Relaxed structures from a DFT study of these cases:
- an O vacancy near the interface of amorphous HfO2 on amorphous InGaZnO4
- an O vacancy with added F near the interface of amorphous HfO2 on amorphous InGaZnO4

They can include metastable forms and reference structures, such as a clean host or a free molecule. Learned potentials proposed many of the starting structures, and made any amorphous part.

A periodic cell (FGa20Hf40In20O160Zn20, net moment 1 μB), relaxed in HSE06:
261
Lattice="11 0 0 0 11 0 0 0 26.3517" pbc="T T T"
O 8.03 1.092 0.057
O 6.111 8.482 0.138
In 1.739 9.34 0.298
O 4.379 5.855 0.489
O 5.199 0.187 0.585
Ga 0.835 4.339 0.727
O 3.471 8.344 0.734
O 10.402 5.623 0.917
In 9.676 2.097 0.969
Zn 5.224 2.114 1.108
O 0.195 7.992 1.146
O 7.721 9.83 1.522
O 7.209 5.424 1.639
Zn 6.977 7.47 1.591
In 9.728 9.537 1.906
In 4.873 9.615 1.874
O 0.751 10.314 1.894
Zn 7.3 0.645 2.046
In 1.906 1.049 1.976
O 0.716 2.826 1.987
O 1.846 5.373 1.985
Ga 9 5.519 2.24
O 3.632 2.18 2.289
In 3.625 6.665 2.282
O 8.773 7.458 2.344
O 6.631 2.441 2.452
Ga 0.639 6.762 2.472
O 9.277 0.875 2.7
O 9.235 3.684 2.662
O 5.382 7.781 2.798
Zn 2.951 3.83 2.918
Zn 6.207 4.267 2.89
O 3.21 10.45 2.887
O 1.961 7.838 3.131
O 5.874 10.872 3.412
O 4.514 4.929 3.473
Ga 1.611 9.63 3.603
O 10.459 5.94 3.654
Zn 4.246 0.939 3.767
In 0.092 3.862 3.813
Zn 8.142 2.487 3.9
O 10.316 9.298 3.957
O 1.204 0.643 4.123
O 7.638 6 4.545
In 9.102 7.608 4.532
In 10.174 0.387 4.616
O 1.98 4.06 4.591
In 5.794 7.223 4.766
O 3.676 6.884 4.929
Ga 6.838 10.404 4.875
O 7.285 8.674 5.006
O 6.758 3.293 5.095
O 10.172 2.666 5.204
O 8.156 0.698 5.262
O 3.716 1.726 5.432
O 2.032 9.458 5.446
In 3.621 4.885 5.551
Ga 7.225 4.845 5.921
In 1.988 0.653 6.108
Zn 5.398 2.199 6.1
Ga 2.981 8.05 6.126
O 5.944 0.111 6.34
O 5.606 5.661 6.314
O 9.885 7.514 6.471
O 10.93 10.755 6.497
O 4.717 8.521 6.722
Zn 0.356 8.803 6.765
Ga 10.578 3.071 6.957
Ga 7.682 1.004 7.11
O 0.021 4.783 7.43
O 8.277 4.92 7.431
O 1.791 7.436 7.357
Ga 4.828 10.188 7.489
O 0.949 1.946 7.592
O 3.259 4.537 7.553
Ga 9.712 6.11 7.594
O 6.414 2.264 7.745
Zn 5.497 7.011 7.732
O 3.085 10.743 7.714
O 9.135 2.193 7.774
Zn 1.698 5.627 8.073
O 8.391 10.603 8.067
In 10.332 0.389 8.41
O 7.123 7.331 8.691
O 0.533 9.543 8.818
In 7.737 3.478 8.956
O 5.681 10.458 9.066
Zn 1.951 2.304 9.165
O 4.437 6.473 9.247
Ga 4.142 4.57 9.255
O 10.168 6.694 9.327
In 7.483 9.236 9.291
Ga 2.3 10.034 9.26
Zn 5.42 1.441 9.49
O 3.852 2.735 9.572
O 6.029 4.513 10.019
O 3.558 8.943 10.007
O 2.332 5.437 10.084
Ga 10.814 8.356 10.052
O 2.062 0.511 10.27
O 7.11 1.984 10.316
O 10.038 0.908 10.351
In 6.237 6.638 10.529
Ga 3.078 7.175 10.533
O 8.949 3.986 10.615
O 9.193 9.03 10.598
Ga 9.526 5.721 10.772
O 1.251 2.827 10.917
O 1.314 7.93 11.03
O 6.373 8.783 11.078
Ga 4.837 9.892 11.097
O 4.901 0.724 11.311
In 8.323 0.732 11.389
Zn 0.572 0.618 11.549
In 3.253 1.904 11.599
Ga 1.596 4.481 11.598
O 8.075 6.473 11.592
Zn 6.696 3.355 11.732
O 10.91 5.292 11.889
O 4.465 6.764 11.859
O 3.335 3.966 12.198
In 9.831 3.284 12.485
In 8.515 8.484 12.55
O 0.175 9.929 12.512
O 4.166 9.473 12.784
O 7.876 2.203 12.91
Ga 4.351 5.269 12.88
Ga 0.968 8.324 12.919
O 7.845 10.499 12.921
O 10.643 1.519 13.091
O 6.065 4.536 13.178
O 2.436 1.093 13.315
O 1.932 6.711 13.351
O 10.291 7.522 13.381
Zn 5.487 8.345 13.473
O 0.918 3.912 13.584
Zn 7.601 5.815 13.588
O 7.165 7.64 13.846
O 9.158 4.675 13.931
Zn 10.28 10.708 13.966
Hf 0.135 5.766 14.114
Zn 3.128 10.406 14.073
Hf 7.268 0.905 14.541
Hf 1.221 2.143 14.547
O 4.147 5.515 14.707
O 1.786 8.9 14.67
O 5.474 2.182 14.862
Hf 2.949 7.232 15.178
O 4.737 8.194 15.305
O 8.842 10.806 15.27
Hf 5.428 4.125 15.386
O 0.537 0.344 15.511
O 10.539 2.732 15.642
O 1.576 5.831 15.685
O 5.986 10.78 15.692
O 8.072 2.214 15.842
O 2.606 2.641 15.889
O 10.139 5.812 15.919
Hf 9.027 4.104 16.028
O 7.06 5.069 15.97
O 3.202 10.787 15.994
Hf 9.8 1.062 16.527
Hf 4.516 1.206 16.459
Hf 5.934 8.938 16.744
Hf 1.387 9.777 16.742
O 7.69 8.056 16.877
O 4.628 3.623 17.11
O 2.556 7.96 17.063
O 10.886 8.193 17.101
Hf 0.557 6.27 17.389
O 0.353 4.097 17.649
Hf 2.31 3.508 17.715
O 5.312 7.27 17.839
O 10.583 10.572 17.771
O 8.713 4.64 17.901
O 5.881 1.34 17.988
Hf 7.086 6.094 17.962
Hf 9.19 8.765 18.105
O 3.46 1.69 18.217
O 9.568 1.949 18.306
O 2.244 5.547 18.331
O 2.345 10.114 18.424
O 5.205 9.742 18.493
O 8.097 10.448 18.469
O 1.433 1.902 18.678
Hf 3.616 8.277 18.914
Hf 5.291 3.003 19.123
O 6.222 4.775 19.051
O 8.336 7.154 19.171
Hf 10.104 3.754 19.266
O 10.743 6.003 19.337
F 3.344 3.799 19.529
Hf 6.471 0.167 19.707
Hf 9.859 0.356 19.65
O 1.663 7.86 19.684
Hf 2.782 0.573 19.813
O 10.075 9.089 19.946
O 7.025 2.247 20.069
Hf 1.697 5.887 20.303
O 3.917 6.731 20.287
O 4.716 1.183 20.418
O 0.775 0.101 20.634
O 0.731 4.035 20.642
O 8.8 4.62 20.587
O 3.368 9.687 20.61
O 10.057 2.115 20.673
O 8.271 0.091 20.888
Hf 9.376 6.535 20.919
O 5.141 3.71 21.131
Hf 0.818 9.07 21.08
O 2.526 1.974 21.428
O 6.113 9.863 21.449
Hf 7.317 3.55 21.578
O 0.261 7.023 21.715
Hf 0.633 2.303 21.835
O 8.077 7.813 21.831
Hf 4.612 5.669 21.889
O 6.627 5.403 22.195
O 2.495 5.75 22.17
Hf 8.034 9.73 22.347
Hf 4.293 2.276 22.437
Hf 4.301 9.331 22.388
O 2.194 8.67 22.614
O 10.208 9.513 22.584
O 9.081 5.742 22.896
O 5.055 7.44 22.948
O 4.203 0.243 22.953
O 6.292 2.352 22.991
O 8.768 2.96 23.03
O 4.155 4.223 23.335
O 0.735 0.817 23.462
O 0.496 3.383 23.53
Hf 1.563 6.959 23.476
Hf 7.357 6.771 23.553
O 8.648 0.12 23.961
O 7.282 8.801 24.075
Hf 9.752 4.369 24.221
O 3.332 2.067 24.4
Hf 10.536 10.405 24.364
Hf 7.594 1.904 24.457
O 0.144 6.009 24.625
O 4.041 9.317 24.595
O 6.229 0.345 24.693
O 3.01 6.407 24.735
O 5.909 5.96 24.865
O 0.695 8.639 24.923
Hf 4.222 0.278 25.032
Hf 1.264 2.05 25.024
Hf 3.968 4.44 25.309
O 8.502 6.43 25.287
O 8.222 3.64 25.387
Hf 4.613 7.482 25.415
Hf 7.392 10.025 25.798
O 10.886 0.778 25.92
O 10.723 3.325 25.92
Hf 10.192 7.264 25.862
O 9.372 9.257 25.856
O 5.469 3.285 25.976
O 2.247 3.709 26.053
O 2.435 0.377 26.207
Zn 6.876 4.804 26.172

A periodic cell (FGa20Hf40In20O160Zn20, net moment 1 μB), relaxed in HSE06:
261
Lattice="11 0 0 0 11 0 0 0 26.3517" pbc="T T T"
O 8.04 1.067 0.067
O 6.12 8.469 0.139
In 1.752 9.321 0.297
O 4.397 5.838 0.483
O 5.201 0.179 0.591
Ga 0.861 4.33 0.724
O 3.486 8.327 0.73
O 10.417 5.606 0.908
In 9.679 2.105 0.958
Zn 5.238 2.108 1.104
O 0.209 7.975 1.142
O 7.727 9.813 1.526
O 7.221 5.417 1.642
Zn 6.989 7.463 1.596
In 9.739 9.525 1.9
In 4.881 9.606 1.876
O 0.759 10.303 1.885
Zn 7.312 0.634 2.048
In 1.912 1.041 1.965
O 0.728 2.821 1.983
O 1.862 5.367 1.983
Ga 9.016 5.51 2.233
O 3.64 2.173 2.28
In 3.639 6.654 2.275
O 8.788 7.449 2.343
O 6.642 2.434 2.451
Ga 0.655 6.755 2.475
O 9.288 0.871 2.693
O 9.246 3.674 2.654
O 5.392 7.773 2.798
Zn 2.965 3.819 2.924
Zn 6.219 4.261 2.899
O 3.214 10.444 2.881
O 1.974 7.834 3.13
O 5.879 10.866 3.412
O 4.522 4.927 3.475
O 10.47 5.929 3.649
Ga 1.615 9.626 3.601
Zn 4.249 0.932 3.761
In 0.102 3.852 3.808
Zn 8.15 2.482 3.898
O 10.327 9.292 3.952
O 1.208 0.642 4.115
O 7.642 6.001 4.548
In 9.109 7.604 4.528
In 10.177 0.384 4.609
O 1.988 4.057 4.591
In 5.8 7.224 4.77
O 3.683 6.888 4.934
Ga 6.841 10.404 4.878
O 7.292 8.675 5.005
O 6.76 3.299 5.085
O 10.174 2.666 5.201
O 8.158 0.702 5.258
O 3.718 1.722 5.425
O 2.037 9.462 5.444
In 3.623 4.891 5.554
Ga 7.226 4.846 5.922
In 1.987 0.656 6.104
Zn 5.398 2.204 6.091
Ga 2.985 8.057 6.128
O 5.944 0.115 6.34
O 5.608 5.663 6.319
O 9.889 7.515 6.467
O 10.93 10.758 6.492
O 4.718 8.531 6.727
Zn 0.357 8.807 6.764
Ga 10.576 3.075 6.955
Ga 7.678 1.012 7.107
O 0.02 4.787 7.428
O 8.276 4.926 7.434
O 1.791 7.444 7.356
Ga 4.826 10.199 7.492
O 0.946 1.949 7.591
O 3.256 4.547 7.555
Ga 9.712 6.114 7.593
O 6.41 2.276 7.738
Zn 5.495 7.017 7.734
O 3.081 10.753 7.716
O 9.131 2.199 7.77
Zn 1.694 5.636 8.072
O 8.385 10.607 8.059
In 10.325 0.393 8.405
O 7.117 7.341 8.694
O 0.529 9.553 8.816
In 7.733 3.486 8.957
O 5.675 10.476 9.069
Zn 1.943 2.312 9.168
Ga 4.134 4.582 9.259
O 4.431 6.486 9.251
O 10.166 6.703 9.325
In 7.474 9.248 9.292
Ga 2.294 10.046 9.264
Zn 5.407 1.457 9.491
O 3.841 2.75 9.58
O 6.02 4.523 10.025
O 3.554 8.959 10.013
O 2.324 5.452 10.082
Ga 10.808 8.367 10.05
O 2.053 0.523 10.275
O 10.023 0.915 10.344
O 7.096 2 10.312
In 6.228 6.649 10.532
Ga 3.071 7.189 10.537
O 8.953 3.996 10.609
O 9.185 9.038 10.594
Ga 9.519 5.731 10.769
O 1.24 2.84 10.92
O 1.309 7.947 11.028
O 6.36 8.793 11.078
Ga 4.829 9.911 11.103
O 4.888 0.744 11.316
In 8.31 0.753 11.39
Zn 0.554 0.634 11.544
In 3.235 1.92 11.613
Ga 1.584 4.497 11.593
O 8.068 6.482 11.588
Zn 6.665 3.368 11.735
O 10.905 5.31 11.889
O 4.457 6.779 11.867
O 3.314 3.986 12.205
In 9.812 3.296 12.488
In 8.503 8.5 12.544
O 0.166 9.946 12.51
O 4.161 9.501 12.794
O 7.841 2.217 12.909
Ga 4.323 5.29 12.897
Ga 0.968 8.346 12.918
O 7.811 10.511 12.906
O 10.621 1.528 13.082
O 6.039 4.551 13.19
O 2.425 1.127 13.34
O 1.932 6.732 13.346
O 10.284 7.546 13.371
Zn 5.48 8.355 13.461
O 0.89 3.927 13.608
Zn 7.584 5.825 13.579
O 7.159 7.651 13.842
O 9.135 4.684 13.919
Zn 10.255 10.722 13.957
Hf 0.117 5.793 14.103
Zn 3.129 10.44 14.087
Hf 7.212 0.914 14.534
Hf 1.188 2.158 14.568
O 4.114 5.52 14.727
O 1.786 8.925 14.668
O 5.415 2.189 14.875
Hf 2.943 7.267 15.187
O 8.792 10.801 15.249
O 4.753 8.191 15.298
Hf 5.406 4.132 15.395
O 0.493 0.343 15.512
O 10.47 2.702 15.625
O 1.53 5.916 15.684
O 5.954 10.792 15.706
O 8.012 2.218 15.838
O 10.082 5.833 15.889
O 2.501 2.658 15.969
Hf 9.001 4.101 16.022
O 7.041 5.072 15.988
O 3.169 10.823 16.009
Hf 9.733 1.042 16.516
Hf 4.483 1.236 16.517
Hf 5.939 8.944 16.736
Hf 1.382 9.801 16.749
O 7.698 8.063 16.881
O 4.61 3.61 17.116
O 2.621 8.051 17.071
O 10.89 8.193 17.122
Hf 0.473 6.231 17.376
O 0.316 4.103 17.562
Hf 2.271 3.513 17.804
O 10.576 10.599 17.775
O 8.733 4.636 17.902
O 5.334 7.293 17.863
O 5.889 1.347 18
Hf 7.096 6.096 17.965
Hf 9.194 8.772 18.111
O 3.387 1.731 18.244
O 9.507 1.931 18.301
O 2.213 5.554 18.294
O 2.279 10.21 18.448
O 5.187 9.772 18.477
O 8.089 10.451 18.464
Hf 3.63 8.333 18.914
O 6.228 4.777 19.049
Hf 5.293 3.003 19.128
O 1.171 2.347 19.216
Hf 10.148 3.679 19.237
O 8.374 7.143 19.168
O 10.781 5.97 19.362
F 3.386 3.896 19.564
Hf 6.463 0.17 19.704
Hf 9.824 0.368 19.662
O 1.675 7.902 19.686
Hf 2.787 0.635 19.839
O 10.081 9.121 19.945
O 7.028 2.235 20.069
Hf 1.751 5.954 20.278
O 3.904 6.75 20.271
O 4.721 1.189 20.423
O 0.789 3.99 20.635
O 8.853 4.576 20.581
O 3.376 9.736 20.607
O 0.753 0.134 20.673
O 9.967 2.106 20.732
O 8.247 0.07 20.894
Hf 9.396 6.493 20.918
O 5.173 3.695 21.141
Hf 0.804 9.091 21.095
O 6.109 9.833 21.444
O 2.56 1.954 21.495
Hf 7.355 3.524 21.576
O 0.278 7.019 21.704
Hf 0.629 2.184 21.807
O 8.103 7.792 21.829
Hf 4.633 5.655 21.869
O 6.653 5.39 22.176
O 2.511 5.739 22.152
Hf 8.03 9.706 22.348
Hf 4.304 9.325 22.385
Hf 4.324 2.274 22.458
O 2.204 8.661 22.601
O 10.213 9.502 22.587
O 9.102 5.714 22.895
O 5.061 7.42 22.933
O 4.228 0.232 22.963
O 6.318 2.332 22.996
O 8.764 2.948 23.061
O 4.181 4.229 23.332
O 0.76 0.771 23.459
O 0.493 3.323 23.492
Hf 7.378 6.748 23.546
Hf 1.584 6.946 23.469
O 8.652 0.101 23.968
O 7.288 8.777 24.075
Hf 9.78 4.335 24.22
O 3.366 2.065 24.418
Hf 10.539 10.387 24.375
Hf 7.6 1.892 24.479
O 0.167 5.987 24.613
O 4.051 9.296 24.591
O 6.241 0.323 24.703
O 3.026 6.393 24.73
O 5.93 5.944 24.86
O 0.707 8.62 24.918
Hf 4.234 0.259 25.037
Hf 1.282 2.04 25.006
Hf 3.995 4.422 25.308
O 8.519 6.412 25.283
O 8.267 3.612 25.43
Hf 4.631 7.465 25.408
Hf 7.405 10.004 25.8
O 10.891 0.778 25.906
O 10.762 3.315 25.908
Hf 10.212 7.24 25.856
O 9.385 9.236 25.861
O 5.508 3.267 25.962
O 2.269 3.698 26.046
O 2.438 0.358 26.198
Zn 6.908 4.796 26.171

A periodic cell (FGa20Hf40In20O160Zn20, charge -1), relaxed in HSE06:
261
Lattice="11 0 0 0 11 0 0 0 26.3517" pbc="T T T"
O 7.993 1.01 0.06
O 6.134 8.412 0.092
In 1.772 9.317 0.253
O 5.22 0.115 0.533
O 4.414 5.77 0.461
Ga 0.921 4.332 0.731
O 3.49 8.293 0.705
In 9.608 2.156 0.892
O 10.462 5.617 0.926
Zn 5.271 2.049 1.051
O 0.237 7.984 1.129
O 7.708 9.767 1.535
Zn 7.021 7.468 1.582
O 7.237 5.404 1.67
In 4.883 9.579 1.846
In 1.924 1.04 1.935
In 9.752 9.556 1.861
O 0.788 10.298 1.861
Zn 7.324 0.597 2.045
O 0.811 2.849 2.01
O 1.898 5.376 1.987
O 3.683 2.149 2.242
Ga 9.041 5.507 2.229
In 3.664 6.628 2.239
O 8.822 7.439 2.323
O 6.672 2.419 2.398
Ga 0.67 6.753 2.458
O 9.307 0.869 2.646
O 9.276 3.665 2.636
O 5.407 7.756 2.775
Zn 2.978 3.783 2.912
Zn 6.229 4.227 2.911
O 3.233 10.433 2.856
O 1.99 7.825 3.127
O 5.889 10.855 3.392
O 4.533 4.904 3.466
Ga 1.636 9.617 3.574
Zn 4.261 0.916 3.737
O 10.494 5.925 3.65
In 0.132 3.851 3.802
Zn 8.174 2.468 3.859
O 10.337 9.302 3.923
O 1.233 0.633 4.098
O 7.674 6.011 4.544
In 9.138 7.61 4.509
In 10.202 0.386 4.581
O 2.017 4.04 4.591
In 5.827 7.221 4.749
O 3.715 6.883 4.922
Ga 6.865 10.402 4.851
O 6.778 3.309 5.031
O 7.315 8.675 4.985
O 8.183 0.706 5.228
O 10.204 2.657 5.19
O 3.742 1.705 5.405
O 2.059 9.457 5.427
In 3.65 4.886 5.537
Ga 7.254 4.841 5.902
In 2.009 0.645 6.09
Zn 5.424 2.199 6.06
Ga 3.012 8.052 6.109
O 5.971 0.121 6.307
O 5.637 5.656 6.303
O 9.918 7.515 6.454
O 10.954 10.755 6.473
O 4.745 8.531 6.705
Zn 0.39 8.803 6.752
Ga 10.607 3.065 6.944
Ga 7.706 1.01 7.088
O 1.819 7.43 7.336
O 0.048 4.78 7.41
O 8.306 4.92 7.411
O 3.286 4.523 7.538
Ga 4.855 10.203 7.463
O 0.977 1.941 7.586
Ga 9.741 6.11 7.578
O 6.446 2.287 7.696
Zn 5.525 7.014 7.717
O 3.107 10.743 7.708
O 9.161 2.195 7.761
O 8.418 10.599 8.027
Zn 1.727 5.621 8.055
In 10.356 0.381 8.391
O 7.135 7.344 8.69
O 0.571 9.544 8.804
In 7.75 3.488 8.936
O 5.717 10.491 9.022
Zn 1.975 2.304 9.168
Ga 4.164 4.581 9.24
O 4.433 6.492 9.211
O 10.185 6.689 9.315
In 7.49 9.259 9.273
Ga 2.336 10.05 9.271
Zn 5.416 1.429 9.498
O 3.873 2.746 9.588
O 6.043 4.542 9.984
Ga 10.836 8.354 10.032
O 2.337 5.433 10.06
O 3.579 8.969 10.061
O 2.072 0.524 10.275
O 10.047 0.9 10.328
O 7.1 2.007 10.291
In 6.23 6.668 10.536
Ga 3.083 7.176 10.514
O 8.946 3.996 10.617
O 9.217 9.037 10.568
Ga 9.527 5.731 10.771
O 1.271 2.83 10.919
O 1.325 7.933 11.021
O 6.394 8.804 11.057
Ga 4.851 9.871 11.191
O 4.887 0.71 11.316
In 8.333 0.781 11.375
Zn 0.571 0.64 11.546
In 3.259 1.925 11.629
Ga 1.599 4.493 11.585
O 8.079 6.489 11.584
Zn 6.706 3.417 11.701
O 4.447 6.764 11.81
O 10.922 5.307 11.884
O 3.32 3.995 12.228
In 9.816 3.318 12.526
In 8.522 8.504 12.509
O 0.203 9.949 12.525
O 7.856 2.243 12.883
Ga 4.325 5.326 12.898
Ga 0.993 8.337 12.923
O 4.242 9.503 12.905
O 7.807 10.525 12.872
O 10.616 1.526 13.075
O 6.054 4.581 13.147
O 2.432 1.129 13.35
O 1.964 6.739 13.364
O 10.31 7.545 13.367
O 0.885 3.92 13.61
Zn 7.583 5.849 13.635
O 7.218 7.687 13.847
Zn 5.582 8.523 13.756
O 9.153 4.718 13.939
Zn 10.256 10.721 13.957
Hf 0.153 5.799 14.12
Zn 3.134 10.457 14.139
Hf 7.198 0.93 14.497
Hf 1.183 2.152 14.582
O 4.173 5.557 14.732
O 1.812 8.923 14.687
O 5.405 2.158 14.8
Hf 3 7.29 15.239
O 8.775 10.831 15.221
Hf 5.444 4.106 15.35
O 0.46 0.345 15.535
O 4.779 8.25 15.495
O 10.469 2.728 15.627
O 1.575 5.898 15.689
O 5.965 10.789 15.692
O 7.999 2.256 15.791
O 7.058 5.084 15.939
O 10.128 5.843 15.919
O 2.432 2.686 16.004
Hf 9.021 4.148 16.053
O 3.134 10.848 16.051
Hf 9.682 1.087 16.5
Hf 4.523 1.23 16.512
Hf 1.329 9.774 16.74
O 7.712 7.873 16.843
O 4.71 3.525 17.046
Hf 6.072 9.056 16.965
O 2.521 7.97 17.116
O 10.857 8.193 17.105
Hf 0.553 6.279 17.379
O 0.192 4.116 17.632
O 10.348 10.562 17.737
Hf 2.094 3.341 17.886
O 8.616 4.617 17.932
O 5.944 1.354 17.988
Hf 7.055 6.106 17.978
O 5.343 7.412 17.997
Hf 9.126 8.707 18.116
O 3.457 1.72 18.219
O 7.597 10.067 18.24
O 9.381 1.897 18.318
O 2.143 5.45 18.423
O 4.974 9.914 18.527
O 2.1 10.183 18.478
O 1.077 1.98 18.993
O 6.066 4.827 19.028
Hf 3.635 8.389 18.997
Hf 5.252 2.993 19.106
O 8.283 7.147 19.229
Hf 10.008 3.665 19.268
O 10.651 6.037 19.333
F 3.31 3.777 19.569
Hf 6.426 0.18 19.675
Hf 10.03 0.387 19.656
O 1.752 7.777 19.747
Hf 2.678 0.69 19.782
O 10.162 9.131 19.883
O 6.985 2.239 20.098
Hf 1.486 5.805 20.324
O 4.663 1.222 20.419
O 8.739 4.593 20.591
O 4.33 7.358 20.634
O 3.168 9.803 20.649
O 0.553 4.051 20.734
O 8.306 10.952 20.65
O 0.744 0.139 20.787
O 9.908 2.096 20.766
Hf 9.324 6.497 20.95
O 5.147 3.745 21.134
Hf 0.895 9.068 21.064
O 2.485 2.04 21.449
O 6.109 9.893 21.454
Hf 7.278 3.53 21.601
O 0.231 7.016 21.724
Hf 0.572 2.251 21.834
O 8.074 7.822 21.841
Hf 4.688 5.743 21.87
O 2.563 5.819 22.034
O 6.664 5.43 22.193
Hf 4.29 9.232 22.297
Hf 8.048 9.753 22.297
Hf 4.275 2.259 22.396
O 2.198 8.623 22.636
O 10.196 9.536 22.57
O 4.156 0.183 22.897
O 9.097 5.743 22.933
O 6.257 2.308 22.986
O 8.664 3.03 23.138
O 5.13 7.406 23.145
O 4.165 4.254 23.304
O 0.74 0.802 23.479
O 0.454 3.352 23.533
Hf 1.583 6.916 23.457
Hf 7.383 6.775 23.593
O 8.64 0.177 23.917
O 7.39 8.801 24.071
Hf 9.761 4.359 24.281
O 3.367 2.063 24.373
Hf 10.504 10.418 24.35
Hf 7.507 1.918 24.521
O 6.221 0.281 24.646
O 0.168 5.992 24.631
O 4.031 9.261 24.563
O 3.02 6.339 24.708
Hf 4.219 0.219 24.948
O 5.973 5.858 24.887
O 0.686 8.622 24.9
Hf 1.283 2.042 25.021
Hf 4.054 4.355 25.27
O 8.538 6.365 25.326
Hf 4.636 7.415 25.363
O 8.344 3.537 25.59
Hf 7.371 9.993 25.794
O 10.867 0.806 25.918
O 5.604 3.147 25.853
O 10.814 3.34 25.936
Hf 10.225 7.26 25.863
O 9.384 9.262 25.881
O 2.324 3.67 26.054
O 2.44 0.358 26.162
Zn 6.944 4.77 26.208
